Relaxed crystal structures

Rb2FeO3 (C2/m), relaxed in r2SCAN+U:
{"group": "C2/m", "cell": {"a": 11.386, "b": 6.086, "c": 9.571, "beta": 135.7}, "sites": [["Fe", "4i", -0.0623, 0, 0.8195], ["O", "4i", 0.0502, 0, 0.7611], ["O", "4i", 0.7273, 0, 0.5988], ["O", "4g", 0, 0.2238, 0], ["Rb", "4i", 0.3919, 0, 0.1985], ["Rb", "4i", 0.2277, 0, 0.6616]]}
